Relaxed structures: CsK2MnO4

In CsK2MnO4, every O atom was replaced by S or Se. Each began in the structure of CsK2MnO4, and the atoms and the lattice relaxed within its symmetry.

CsK2MnO4 (I-42m), spin-polarized, relaxed in PBEsol (Quantum ESPRESSO):
{"group": "I-42m", "cell": {"a": 6.371, "c": 7.595}, "sites": [["Cs", "2a", 0, 0, 0], ["K", "4d", 0, 0.5, 0.25], ["Mn", "2b", 0, 0, 0.5], ["O", "8i", 0.1556, 0.1556, 0.3736]]}

CsK2MnO4 (I-42m), spin-polarized, relaxed in r2SCAN (VASP):
{"group": "I-42m", "cell": {"a": 6.41, "c": 7.714}, "sites": [["Cs", "2a", 0, 0, 0], ["K", "4d", 0, 0.5, 0.25], ["Mn", "2b", 0, 0, 0.5], ["O", "8i", 0.155, 0.155, 0.3754]]}

CsK2MnS4 (I-42m), spin-polarized, unstable to distortion according to a learned potential, relaxed in PBEsol (Quantum ESPRESSO):
{"group": "I-42m", "cell": {"a": 7.668, "c": 8.497}, "sites": [["Cs", "2a", 0, 0, 0], ["K", "4d", 0, 0.5, 0.25], ["Mn", "2b", 0, 0, 0.5], ["S", "8i", 0.1601, 0.1601, 0.3621]]}

CsK2MnS4 (I-42m), spin-polarized, unstable to distortion according to a learned potential, relaxed in r2SCAN (VASP):
{"group": "I-42m", "cell": {"a": 7.746, "c": 8.708}, "sites": [["Cs", "2a", 0, 0, 0], ["K", "4d", 0, 0.5, 0.25], ["Mn", "2b", 0, 0, 0.5], ["S", "8i", 0.1598, 0.1598, 0.3648]]}

CsK2MnSe4 (I-42m), spin-polarized, unstable to distortion according to a learned potential, relaxed in HSE06 (VASP):
{"group": "I-42m", "cell": {"a": 8.18, "c": 9.056}, "sites": [["Cs", "2a", 0, 0, 0], ["K", "4d", 0, 0.5, 0.25], ["Mn", "2b", 0, 0, 0.5], ["Se", "8i", 0.1639, 0.1639, 0.3601]]}

CsK2MnSe4 (I-42m), spin-polarized, unstable to distortion according to a learned potential, relaxed in PBEsol (Quantum ESPRESSO):
{"group": "I-42m", "cell": {"a": 8.022, "c": 8.74}, "sites": [["Cs", "2a", 0, 0, 0], ["K", "4d", 0, 0.5, 0.25], ["Mn", "2b", 0, 0, 0.5], ["Se", "8i", 0.1631, 0.1631, 0.3584]]}

CsK2MnSe4 (I-42m), spin-polarized, unstable to distortion according to a learned potential, relaxed in r2SCAN (VASP):
{"group": "I-42m", "cell": {"a": 8.109, "c": 8.974}, "sites": [["Cs", "2a", 0, 0, 0], ["K", "4d", 0, 0.5, 0.25], ["Mn", "2b", 0, 0, 0.5], ["Se", "8i", 0.1632, 0.1632, 0.3611]]}
